Relaxed structures: amorphous SiO2/HfO2 with an oxide layer of 75% U and 25% Ac

Each slab has the added oxide between SiO2 below and HfO2 above. Learned potentials melted, quenched and relaxed it. DFT then relaxed only its middle, for up to 12 steps.

A slab (Ac2Hf24O117Si24U6), relaxed in r2SCAN:
173
Lattice="10.5 0 0 0 10.5 0 0 0 30" pbc="T T F"
O 0.797 4.043 5.148
O 8.543 4.627 5.124
O 10.306 6.548 5.146
O 1.223 1.496 5.156
O 3.434 2.932 5.44
O 5.775 4.204 5.385
O 0.224 9.252 5.484
Si 10.056 5 5.629
Si 1.808 2.898 5.764
Si 1.114 0.074 5.937
Si 7.151 4.893 5.948
O 6.842 6.506 5.98
O 2.092 7.518 5.977
Si 0.482 7.724 6.029
O 2.669 10.062 5.99
Si 4.738 3.371 6.343
O 4.549 8.046 6.286
Si 3.081 8.616 6.624
Si 5.918 7.465 6.918
O 5.706 2.26 7.113
O 0.391 0.531 7.305
O 10.038 4.964 7.26
O 1.788 3.089 7.402
O 7.397 4.171 7.395
O 6.677 8.809 7.399
O 8.363 1.619 7.49
O 4.088 4.281 7.539
O 0.072 7.45 7.604
Si 7.131 2.637 7.88
Si 9.507 0.617 8.112
O 5.611 6.534 8.21
O 2.691 8.867 8.19
O 8.942 9.605 8.217
Si 2.647 4.184 8.274
O 1.87 5.605 8.264
Si 0.286 5.98 8.285
Si 7.537 9.067 8.745
O 4.544 0.282 8.996
O 6.574 2.314 9.377
Si 3.651 9.437 9.414
O 9.713 1.183 9.617
Si 5.838 7.117 9.71
O 7.356 7.757 9.68
O 6.965 10.274 9.67
Si 5.832 0.899 9.772
O 2.873 3.648 9.78
O 10.24 5.863 9.786
O 4.708 8.281 9.902
O 9.584 3.53 10.742
O 2.806 9.963 10.664
O 5.8 5.979 10.816
Si 9.404 1.947 11
Si 10.264 4.951 11.134
O 5.395 1.215 11.36
Si 2.681 3.839 11.384
O 1.287 4.617 11.639
O 7.939 1.735 11.656
O 3.825 4.789 12.018
O 10.452 1.341 12.054
O 2.752 2.382 12.086
O 6.206 3.723 12.114
Si 5.396 5.131 12.128
Hf 3.171 0.463 12.318
Si 6.508 2.149 12.252
O 9.626 5.705 12.389
O 4.134 9.16 13.097
O 1.578 10.204 13.272
Si 0.146 0.503 13.429
O 5.723 5.997 13.441
O 1.284 7.288 13.746
O 6.347 1.687 13.768
O 9.343 10.102 13.764
U 0.154 5.986 14.284
O 3.778 0.788 14.371
O 0.48 1.641 14.559
O 1.847 4.113 14.57
Si 5.511 6.756 14.873
O 6.094 8.305 14.916
U 3.546 9.13 14.902
O 9.492 4.758 15.004
O 3.913 7.096 15.046
O 8.819 7.489 14.956
U 8.255 9.269 15.426
U 2.104 2.543 15.516
Hf 5.715 1.64 15.63
O 4.21 2.955 15.9
O 5.989 5.822 16.064
O 7.671 0.592 16.166
O 0.571 6.471 16.341
O 2.331 8.831 16.285
O 10.023 9.664 16.351
O 2.354 0.996 16.612
O 5.001 0.039 16.702
O 6.754 2.874 16.828
Ac 8.203 5.79 17.107
O 10.457 1.919 17.287
O 7.775 8.44 17.312
O 1.935 3.788 17.393
Hf 0.816 0.007 17.613
Hf 8.364 2.008 17.793
Hf 1.604 7.052 17.877
Ac 4.731 4.185 18.046
O 9.23 3.797 18.167
Si 4.836 10.496 18.332
O 1.055 8.812 18.616
O 3.169 6.118 18.677
O 9.43 0.242 18.847
O 3.685 9.458 18.755
U 0.724 3.422 18.923
O 6.465 5.494 18.939
O 4.421 1.456 18.967
O 0.491 5.683 18.994
O 6.31 10.252 19.043
O 8.852 6.981 19.177
O 1.417 1.281 19.322
U 8.233 8.924 19.371
O 7.401 2.209 19.483
O 2.727 3.571 19.972
O 10.166 2.682 20.456
O 6.903 8.143 20.556
Hf 3.098 8.915 20.613
Hf 6.364 1.135 20.742
Hf 2.984 5.812 20.736
O 9.743 8.668 20.68
Hf 10.248 0.686 20.756
Hf 3.31 1.76 20.793
Hf 6.448 6.192 20.774
Hf 10.162 6.539 20.802
O 1.678 7.467 20.764
O 4.354 7.473 20.79
O 8.219 0.148 21.228
O 4.524 10.408 21.239
O 5 2.491 21.257
O 4.816 5.077 21.293
O 8.35 5.511 21.31
O 1.517 10.383 21.341
O 1.128 5.085 21.365
O 3.043 1.149 22.941
O 6.548 1.149 22.941
O 10.037 1.152 22.946
O 3.052 6.404 22.946
O 6.547 6.402 22.95
O 10.046 6.404 22.955
O 3.047 3.875 23.132
O 6.546 3.874 23.141
O 10.044 3.878 23.144
O 3.043 9.124 23.14
O 6.546 9.121 23.142
O 10.042 9.124 23.147
Hf 1.297 4.994 23.43
Hf 4.797 4.993 23.429
Hf 8.294 4.994 23.436
Hf 1.293 10.241 23.429
Hf 4.795 10.237 23.423
Hf 8.293 10.241 23.43
Hf 3.045 2.406 24.523
Hf 6.543 2.401 24.527
Hf 10.043 2.406 24.53
Hf 3.046 7.655 24.533
Hf 6.544 7.654 24.537
Hf 10.044 7.657 24.54
O 1.292 1.114 24.897
O 4.795 1.11 24.892
O 8.29 1.111 24.904
O 1.303 6.362 24.905
O 4.796 6.36 24.906
O 8.293 6.362 24.912
O 1.298 3.554 24.952
O 4.792 3.552 24.953
O 8.292 3.553 24.96
O 1.294 8.806 24.96
O 4.794 8.803 24.956
O 8.292 8.805 24.965

A slab (Ac2Hf24O117Si24U6), relaxed in r2SCAN:
173
Lattice="10.5 0 0 0 10.5 0 0 0 30" pbc="T T F"
O 5.078 5.465 5.109
O 4.267 8.167 5.055
O 4.216 2.88 5.184
O 3.462 0.288 5.298
O 9.48 2.924 5.495
O 6.843 3.628 5.548
O 1.594 2.156 5.577
Si 5.203 6.975 5.734
O 1.657 8.867 5.694
Si 5.261 3.991 5.809
O 6.788 7.422 5.837
Si 3.259 9.254 5.806
O 10.28 0.239 5.931
Si 3.172 1.799 5.854
O 8.656 5.58 6.018
Si 0.085 1.847 6.127
Si 8.335 3.964 6.122
O 9.494 8.159 6.066
Si 0.212 9.227 6.418
Si 8.275 7.118 6.498
O 4.516 6.729 7.174
O 4.916 3.97 7.421
O 3.715 9.208 7.376
O 3.427 1.845 7.466
O 0.013 2.103 7.728
O 8.313 3.641 7.703
O 0.502 9.185 8.036
O 8.092 7.309 8.119
Si 3.869 7.798 8.174
Si 4.4 2.756 8.394
Si 9.313 2.744 8.596
O 2.362 7.375 8.602
O 5.733 1.923 8.789
O 8.399 1.49 9.059
Si 1.034 8.139 9.144
O 10.354 7.088 9.479
O 4.836 7.904 9.467
Si 8.738 7.225 9.61
O 3.456 3.168 9.674
Si 7.016 1.857 9.808
O 9.782 3.718 9.767
O 8.386 8.664 10.321
O 8.246 5.861 10.389
O 2.053 1.038 10.537
O 1.355 8.978 10.47
O 7.335 3.278 10.616
O 6.842 0.59 10.816
Si 8.644 4.324 10.781
Si 2.687 2.482 10.97
Si 4.779 8.385 11.008
O 3.818 9.675 11.062
Si 2.261 10.084 11.201
Si 7.519 9.644 11.298
O 6.227 8.738 11.611
O 1.462 3.292 11.697
O 3.873 2.189 12.024
O 4.245 7.195 11.975
O 9.428 4.195 12.185
O 9.997 1.693 12.61
O 8.403 10.069 12.582
Si 0.141 3.2 12.674
O 1.836 10.045 12.76
O 5.896 3.739 13.168
O 5.319 0.199 13.405
U 5.494 2.022 13.357
Si 8.936 0.835 13.483
O 8.441 6.291 13.629
Si 4.335 7.184 13.589
O 7.669 1.715 14.013
O 3.592 8.553 14.139
O 0.495 3.561 14.212
O 3.578 5.889 14.165
Si 2.193 9.422 14.194
O 5.793 7.294 14.28
O 1.014 8.427 14.727
O 9.693 0.253 14.805
O 3.652 3.083 14.882
O 2.526 0.172 15.187
U 7.721 6.331 15.239
O 8.353 8.524 15.419
O 8.698 4.412 15.62
O 5.291 1.354 15.682
O 5.793 4.635 15.679
Ac 5.822 9.402 15.651
U 3.875 4.779 15.903
Si 9.017 9.88 16.008
Hf 0.147 4.087 16.073
O 1.832 5.388 16.244
O 7.756 0.197 16.618
U 3.371 1.455 16.603
O 1.846 2.623 16.669
Ac 7.33 2.623 16.73
U 0.995 7.576 16.682
O 2.534 8.442 16.801
O 9.976 6.371 16.883
O 7.045 6.657 16.892
O 4.309 6.425 17.241
O 10.12 9.574 17.195
O 9.762 2.879 17.362
O 4.437 3.115 17.43
O 4.313 10.233 17.401
O 0.882 7.707 18.829
O 5.939 8.325 19.01
O 0.561 1.229 19.13
O 3.279 1.324 19.139
O 5.826 1.34 19.126
O 8.532 1.259 19.148
O 0.601 4.721 19.085
O 5.892 4.711 19.082
O 8.57 4.709 19.166
O 3.373 4.789 19.236
U 4.735 6.522 19.212
O 3.464 8.249 19.285
O 8.784 8.208 19.252
Hf 9.797 10.105 19.253
Hf 9.932 2.973 19.396
Hf 4.628 10.057 19.443
Hf 4.607 3.017 19.537
Hf 9.84 6.371 19.46
Hf 7.31 8.309 20.642
O 0.801 9.802 20.629
Hf 1.915 1.195 20.654
Hf 7.208 1.265 20.686
Hf 1.933 4.729 20.685
Hf 7.26 4.705 20.69
Hf 1.971 8.135 20.67
O 6.071 6.536 20.821
O 0.85 2.974 20.917
O 6.096 10 20.883
O 6.074 3.028 20.976
O 0.751 6.462 20.977
O 3.335 2.982 21.137
O 8.607 2.99 21.107
O 3.339 6.481 21.115
O 8.568 6.451 21.121
O 3.324 10.044 21.098
O 8.61 10.028 21.075
O 2.193 1.24 22.791
O 7.442 1.238 22.792
O 2.193 4.738 22.793
O 7.44 4.74 22.793
O 2.192 8.24 22.791
O 7.443 8.235 22.791
O 4.72 1.24 22.992
O 9.973 1.236 22.991
O 4.72 4.742 22.991
O 9.97 4.734 22.992
O 4.721 8.24 22.99
O 9.971 8.237 22.989
Hf 3.61 2.99 23.276
Hf 8.86 2.985 23.277
Hf 3.609 6.491 23.276
Hf 8.86 6.486 23.276
Hf 3.61 9.989 23.276
Hf 8.861 9.988 23.276
Hf 0.949 1.235 24.379
Hf 6.195 1.238 24.379
Hf 0.946 4.734 24.379
Hf 6.195 4.739 24.38
Hf 0.945 8.236 24.378
Hf 6.198 8.238 24.378
O 2.244 2.987 24.749
O 7.49 2.987 24.748
O 2.244 6.489 24.75
O 2.244 9.987 24.749
O 7.493 9.991 24.748
O 5.05 2.992 24.804
O 10.303 2.985 24.804
O 5.053 6.492 24.803
O 7.494 6.491 24.751
O 10.303 6.486 24.801
O 5.052 9.988 24.803
O 10.303 9.986 24.803

A slab (Ac2Hf24O117Si24U6), relaxed in r2SCAN:
173
Lattice="10.5 0 0 0 10.5 0 0 0 30" pbc="T T F"
O 6.141 0.869 5.112
O 4.824 8.987 5.233
O 6.362 3.542 5.338
O 5.346 5.989 5.29
O 8.602 1.873 5.399
O 3.577 0.885 5.732
Si 7.016 2.098 5.739
Si 4.957 0.007 5.84
O 0.947 1.643 5.873
O 10.083 3.88 5.862
O 9.335 6.486 5.923
Si 5.143 7.518 5.9
O 1.465 5.712 5.966
Si 9.977 2.309 6.208
Si 5.979 4.816 6.268
Si 10.425 5.354 6.418
O 6.708 7.78 6.38
O 1.809 9.721 6.524
Si 2.174 0.802 6.553
Si 7.979 6.825 6.798
O 3.753 7.246 6.763
O 7.331 5.355 6.987
Si 2.366 6.455 7.117
O 6.782 2.084 7.351
O 5.356 10.391 7.438
O 5.014 4.557 7.549
O 1.222 7.476 7.662
O 9.706 1.882 7.754
Si 1.21 9.049 7.872
O 10.347 5.186 8.034
O 2.41 1.189 8.149
O 8.545 7.534 8.118
O 10.334 9.829 8.147
Si 6.513 0.741 8.209
O 2.702 5.34 8.244
O 7.905 10.429 8.227
Si 9.359 0.531 8.588
Si 4.13 4.897 8.865
O 2.086 9.436 9.245
Si 2.415 0.503 9.598
Si 9.984 4.845 9.584
O 6.119 1.207 9.694
O 9.713 3.264 9.732
O 4.997 6.063 9.659
Si 8.516 7.37 9.747
O 8.71 5.77 9.984
O 9.362 0.807 10.174
O 1.32 1.423 10.339
O 3.846 4.091 10.261
O 9.792 8.158 10.406
O 3.771 0.497 10.479
Si 10.339 2.02 10.579
O 7.208 7.935 10.571
O 0.563 4.985 10.837
Si 5.27 0.864 11.014
Si 4.555 5.413 11.124
O 5.799 9.959 11.673
O 3.682 6.478 11.912
Si 7.004 8.854 11.926
O 5.742 4.703 11.998
Si 9.837 8.633 11.985
O 5.378 2.046 12.108
O 10.352 2.556 12.083
Si 0.304 4.13 12.219
O 8.463 9.534 12.21
O 0.747 9.167 12.5
O 2.654 0.964 12.79
Ac 3.084 8.576 12.818
O 9.48 7.308 12.855
Si 5.633 3.417 12.996
O 1.676 3.993 13.046
O 9.558 4.732 13.034
O 6.441 8.051 13.229
O 4.22 3.74 13.826
Si 9.49 6.099 13.872
U 2.483 2.305 14.035
O 6.759 3.335 14.111
O 3.475 6.529 14.665
O 0.638 1.054 14.783
O 0.291 6.1 14.849
O 8.12 6.108 14.752
O 3.839 1.329 15.086
O 2.521 9.364 15.106
O 8.344 8.976 15.223
U 6.94 7.792 15.351
O 2.253 3.699 15.644
U 4.03 5.139 15.668
O 5.294 8.87 15.726
U 0.566 9.98 15.764
O 9.925 3.459 15.967
O 5.919 6.188 16.174
Ac 7.475 3.664 16.321
Hf 4.003 10.34 16.447
U 0.554 4.868 16.544
O 4.878 3.814 16.561
O 0.332 8.426 16.583
O 9.397 0.581 17.038
O 2.109 0.457 17.103
O 5.587 0.858 17.081
O 2.226 5.908 17.071
O 9.233 5.658 17.186
O 3.969 9.946 18.63
O 0.67 4.569 18.696
O 7.489 2.108 18.79
O 7.271 4.737 18.805
O 7.461 10.016 18.834
O 0.482 1.967 18.947
O 4.006 4.771 18.943
O 7.394 7.267 18.943
O 0.441 9.921 18.905
U 9.22 0.679 18.977
Hf 5.684 0.774 19.044
O 3.896 1.958 19.047
O 3.994 7.243 18.958
O 0.428 7.084 19.085
Hf 2.216 0.709 19.153
Hf 9.084 6.04 19.176
Hf 2.28 5.982 19.256
Hf 5.668 5.965 19.356
Hf 0.493 3.36 20.445
Hf 7.423 3.386 20.425
Hf 3.964 8.663 20.396
Hf 7.415 8.668 20.442
Hf 3.949 3.378 20.462
O 9.226 4.521 20.505
Hf 0.461 8.572 20.453
O 2.249 9.773 20.603
O 5.663 9.794 20.57
O 9.184 9.794 20.65
O 2.184 4.549 20.709
O 5.769 2.042 20.827
O 9.175 2.006 20.848
O 5.713 4.568 20.802
O 2.153 2.019 20.901
O 2.234 7.277 20.893
O 5.707 7.277 20.921
O 9.14 7.298 20.895
O 0.448 3.17 22.568
O 3.941 3.173 22.567
O 7.449 3.17 22.565
O 0.446 8.42 22.563
O 3.941 8.422 22.563
O 7.449 8.42 22.561
O 0.451 0.643 22.758
O 3.949 0.647 22.757
O 7.451 0.645 22.759
O 0.452 5.892 22.759
O 3.949 5.896 22.758
O 7.451 5.894 22.753
Hf 5.701 1.762 23.049
Hf 2.199 7.013 23.05
Hf 5.702 7.012 23.044
Hf 9.202 7.011 23.046
Hf 2.199 1.764 23.051
Hf 9.201 1.762 23.051
Hf 3.949 4.429 24.15
Hf 7.452 4.428 24.146
Hf 0.45 9.675 24.148
Hf 3.949 9.679 24.148
Hf 7.45 9.674 24.146
Hf 0.451 4.427 24.152
O 2.199 3.137 24.523
O 5.699 3.137 24.517
O 9.2 3.135 24.521
O 2.197 8.386 24.519
O 5.7 8.386 24.512
O 9.199 8.383 24.516
O 2.201 0.328 24.577
O 5.7 0.326 24.576
O 9.201 0.325 24.578
O 2.202 5.579 24.579
O 5.703 5.578 24.573
O 9.199 5.577 24.575

A slab (Ac2Hf24O117Si24U6), relaxed in r2SCAN:
173
Lattice="10.5 0 0 0 10.5 0 0 0 30" pbc="T T F"
O 1.266 4.502 5.084
O 0.423 7.21 5.193
O 9.204 5.132 5.261
O 2.024 1.841 5.41
O 6.231 4.824 5.449
O 7.524 7.031 5.518
O 1.295 9.807 5.477
Si 0.225 5.643 5.649
O 9.134 9.117 5.632
O 6.347 9.361 5.599
O 3.734 3.728 5.793
Si 2.143 3.384 5.913
Si 7.704 5.474 5.855
Si 0.193 8.676 5.917
O 3.873 10.435 6.001
Si 2.305 0.413 6.143
Si 7.675 8.526 6.079
Si 4.957 4.532 6.477
Si 5.14 9.681 6.674
O 4.251 5.845 7.116
O 0.579 5.734 7.242
O 7.866 5.01 7.404
O 4.654 8.32 7.413
O 1.551 3.405 7.455
O 0.396 8.59 7.509
O 2.048 0.667 7.727
O 5.615 3.677 7.694
O 7.579 8.41 7.705
O 5.914 10.472 7.876
O 7.849 2.363 8.143
Si 7.139 3.821 8.223
Si 4.088 7.032 8.203
Si 1.022 4.642 8.367
O 2.556 7.418 8.554
Si 7.001 9.549 8.699
Si 1.189 8.236 8.857
O 8.231 0.017 9.131
Si 2.219 0.416 9.316
O 10.247 4.729 9.411
O 2.352 4.799 9.352
O 5.049 6.563 9.38
Si 7.768 1.497 9.535
O 3.788 0.246 9.708
O 1.477 9.551 9.713
O 6.742 4.437 9.751
O 0.372 7.267 9.793
O 6.23 1.461 10.005
O 8.395 6.724 9.993
O 6.561 8.726 10.022
O 1.489 1.528 10.245
O 3.924 2.703 10.166
Si 9.87 6.119 10.237
Si 5.679 5.51 10.432
Si 4.717 1.331 10.482
Si 3.123 4.051 10.576
O 8.656 2.077 10.718
Si 7.416 7.654 10.937
O 4.353 4.919 11.18
O 6.407 6.476 11.534
O 1.97 3.638 11.662
Si 1.474 2.085 11.776
O 10.182 5.965 11.811
O 4.857 0.903 12.041
O 8.185 8.447 12.068
Si 8.996 2.274 12.286
O 0.04 1.777 12.437
O 8.988 3.836 12.563
O 2.452 1.36 12.815
Si 9.616 5.202 13.099
O 8.113 1.419 13.32
Si 3.907 0.927 13.353
O 8.353 6.025 13.757
O 6.742 3.822 13.993
Ac 8.852 9.536 13.951
O 0.236 5.04 14.245
O 3.713 10.093 14.196
O 4.582 2.075 14.351
U 6.596 5.629 14.776
O 6.558 10.409 14.81
O 4.754 5.438 14.876
U 6.526 1.934 15.119
O 6.72 7.553 15.432
O 9.795 7.651 15.443
O 0.334 10.048 15.617
O 2.382 8.233 15.668
Hf 10.338 5.759 16.052
U 2.598 9.956 16.06
O 2.597 1.3 16.212
O 8.152 2.086 16.189
O 8.491 5.029 16.38
O 6.105 3.531 16.479
O 8.178 9.886 16.629
Ac 3.359 3.699 16.653
U 6.385 9.269 16.847
O 4.67 8.678 16.928
O 5.526 0.763 17.017
O 1.245 4.707 17.117
U 10.165 8.834 17.197
O 0.74 7.038 17.413
O 4.755 5.847 17.521
Hf 7.892 3.595 17.639
O 8.638 7.598 17.86
O 1.357 9.55 17.851
O 3.508 2.455 18.746
O 9.309 2.559 18.715
O 3.619 10.105 18.925
O 6.693 2.325 18.991
O 6.936 4.91 19.027
O 9.822 5.005 19.023
Hf 1.246 5.93 19.02
O 6.431 7.578 19.047
O 9.606 10.091 19.049
O 3.061 4.876 19.149
O 6.665 10.222 19.107
Hf 4.887 1.102 19.209
U 4.706 6.355 19.304
Hf 8.271 1.033 19.542
Hf 8.402 6.436 19.531
O 2.72 7.403 19.458
O 10.441 7.344 19.887
Hf 3.105 9.115 20.526
O 1.201 2.473 20.588
Hf 2.944 3.388 20.569
Hf 10.045 3.59 20.599
Hf 6.594 3.62 20.715
Hf 6.499 8.922 20.695
Hf 9.975 9.04 20.729
O 4.856 2.464 20.857
O 4.762 7.733 20.879
O 8.193 7.818 20.948
O 8.316 2.436 21.046
O 1.231 4.99 20.995
O 4.97 5.055 21.018
O 1.306 9.864 21.089
O 4.854 10.294 21.107
O 8.298 5.026 21.16
O 8.245 10.297 21.194
O 3.052 3.839 22.779
O 6.555 3.831 22.782
O 10.051 3.835 22.78
O 3.047 9.085 22.779
O 6.553 9.082 22.785
O 10.043 9.085 22.783
O 3.052 1.11 22.981
O 6.552 1.107 22.988
O 10.05 1.11 22.983
O 3.05 6.362 22.965
O 6.549 6.356 22.973
O 10.047 6.359 22.969
Hf 1.298 5.245 23.257
Hf 4.798 5.243 23.263
Hf 8.299 5.24 23.263
Hf 1.299 10.495 23.269
Hf 4.8 10.495 23.275
Hf 8.301 10.493 23.276
Hf 3.052 2.581 24.365
Hf 6.553 2.578 24.37
Hf 10.053 2.581 24.367
Hf 3.048 7.826 24.358
Hf 6.55 7.823 24.363
Hf 10.048 7.824 24.361
O 1.301 3.87 24.73
O 4.799 3.869 24.735
O 8.304 3.868 24.738
O 1.295 9.115 24.734
O 4.794 9.114 24.737
O 8.297 9.112 24.743
O 1.303 1.429 24.796
O 4.801 1.429 24.802
O 8.303 1.427 24.804
O 1.3 6.674 24.785
O 4.796 6.674 24.789
O 8.299 6.672 24.79

A slab (Ac2Hf24O117Si24U6), relaxed in r2SCAN:
173
Lattice="10.5 0 0 0 10.5 0 0 0 31" pbc="T T F"
O 4.432 2.27 5.452
O 1.666 3.479 5.569
O 6.175 0.134 5.737
O 9.395 3.806 5.796
O 7.003 2.709 5.87
O 8.606 9.774 6.121
Si 5.783 1.675 6.179
Si 3.135 2.977 6.185
O 7.207 5.324 6.412
O 6.801 7.912 6.394
O 0.163 8.031 6.444
Si 0.353 3.848 6.52
Si 7.929 3.869 6.522
Si 7.053 9.508 6.563
O 0.58 0.2 6.677
O 3.737 4.37 6.75
O 2.503 6.864 6.896
Si 10.016 9.482 6.86
O 0.433 5.36 7.137
O 2.725 1.775 7.19
Si 6.63 6.561 7.299
Si 0.928 6.899 7.35
Si 3.577 5.791 7.496
O 5.041 6.431 7.587
Si 1.262 1.297 7.68
O 0.365 2.667 7.667
O 5.627 1.62 7.813
O 8.175 3.65 8.109
O 6.676 9.743 8.136
O 9.646 9.429 8.428
O 7.392 6.573 8.743
Si 6.426 0.661 8.871
O 2.892 5.455 8.927
O 0.65 7.372 8.905
O 1.536 0.612 9.108
O 7.923 1.244 9.134
Si 8.31 2.763 9.446
Si 10.295 8.566 9.622
O 9.803 2.606 9.991
O 5.618 0.422 10.219
Si 7.955 6.862 10.245
O 8.97 8.127 10.435
Si 1.66 0.137 10.628
O 7.28 3.114 10.643
Si 2.86 5.618 10.57
O 9.025 5.664 10.697
O 0.612 9.397 10.736
O 3.121 10.041 10.909
O 1.32 5.946 11.037
O 3.98 6.763 10.989
O 6.143 5.276 11.114
O 6.705 7.592 11.099
Si 4.471 0.312 11.412
O 3.326 4.284 11.358
O 1.185 1.419 11.536
Si 10.266 2.301 11.507
O 3.879 1.8 11.599
Si 10.396 5.41 11.653
Si 5.459 6.655 11.667
O 0.144 3.826 11.95
Si 6.724 3.979 11.877
Si 3.909 3.181 12.405
O 9.338 1.447 12.467
Ac 7.578 10.048 12.596
O 5.244 10.127 12.592
O 5.497 3.385 12.716
O 7.915 4.259 12.93
O 10.056 6.069 13.099
O 5.414 6.712 13.261
O 3.104 3.165 13.804
O 2.351 0.435 14.07
O 7.255 8.42 14.153
U 1.211 1.767 14.334
O 7.053 1.08 14.545
O 0.019 3.196 14.483
U 8.995 4.881 14.555
Si 6.268 7.252 14.588
O 7.194 6.013 15.155
O 5.135 7.614 15.694
O 0.327 0.618 15.775
O 8.169 3.495 15.795
O 5.612 3.715 15.897
O 1.953 2.956 16.106
O 9.666 5.608 16.14
O 4.583 1.394 16.215
U 6.884 1.695 16.283
U 3.766 3.494 16.26
O 8.401 0.51 16.924
O 4.11 5.559 17.062
Si 4.705 7.069 17.192
O 5.989 10.219 17.555
Ac 7.578 5.173 17.689
O 2.395 0.118 17.803
U 10.305 0.393 17.83
O 3.621 8.118 17.821
U 4.202 10.426 17.832
O 10.159 9.066 17.907
O 10.18 2.232 18.034
O 6.71 2.556 18.025
O 6.139 7.128 18.042
O 3.437 2.81 18.119
O 8.3 6.523 19.727
O 4.737 1.216 19.773
O 8.292 3.863 19.786
O 4.743 9.166 19.777
O 1.175 1.294 19.898
O 8.41 1.289 19.938
O 1.275 3.824 19.914
O 1.263 6.632 19.866
O 8.261 9.02 19.893
O 1.297 9.114 19.914
O 4.902 3.773 19.993
Hf 3.028 2.746 20.142
O 4.704 6.63 20.078
Hf 6.51 7.875 20.096
Hf 6.589 2.636 20.217
Hf 2.99 7.868 20.173
Hf 10.07 7.98 20.169
Hf 10.066 2.69 20.277
Hf 1.311 0.007 21.447
Hf 1.292 5.297 21.391
Hf 8.312 5.301 21.411
Hf 8.257 10.444 21.422
Hf 4.763 10.493 21.426
Hf 4.825 5.219 21.459
O 3.05 4.184 21.62
O 3.065 9.357 21.644
O 6.472 9.362 21.595
O 10.034 9.404 21.637
O 6.641 4.124 21.681
O 10.015 4.182 21.677
O 3.041 1.433 21.811
O 6.507 1.399 21.828
O 6.621 6.686 21.802
O 9.994 6.73 21.817
O 10.068 1.449 21.91
O 2.933 6.698 21.883
O 1.284 0.297 23.538
O 4.785 0.301 23.538
O 8.291 0.297 23.539
O 1.282 5.547 23.539
O 4.781 5.55 23.537
O 8.291 5.549 23.539
O 1.283 2.825 23.734
O 4.78 2.828 23.731
O 8.28 2.826 23.736
O 1.28 8.075 23.738
O 4.779 8.077 23.734
O 8.277 8.075 23.737
Hf 3.031 1.714 24.021
Hf 6.529 1.716 24.023
Hf 10.032 1.712 24.022
Hf 3.029 6.965 24.023
Hf 6.528 6.964 24.025
Hf 10.029 6.962 24.025
Hf 1.283 4.299 25.123
Hf 4.78 4.3 25.122
Hf 8.284 4.299 25.123
Hf 1.28 9.55 25.124
Hf 8.281 9.549 25.123
Hf 4.78 9.55 25.123
O 3.03 0.345 25.494
O 6.532 0.344 25.493
O 10.032 0.343 25.496
O 3.032 3.153 25.548
O 6.528 3.154 25.547
O 10.032 3.153 25.546
O 3.03 5.595 25.496
O 6.532 5.593 25.494
O 10.033 5.594 25.498
O 3.031 8.405 25.549
O 10.028 8.402 25.548
O 6.526 8.403 25.551
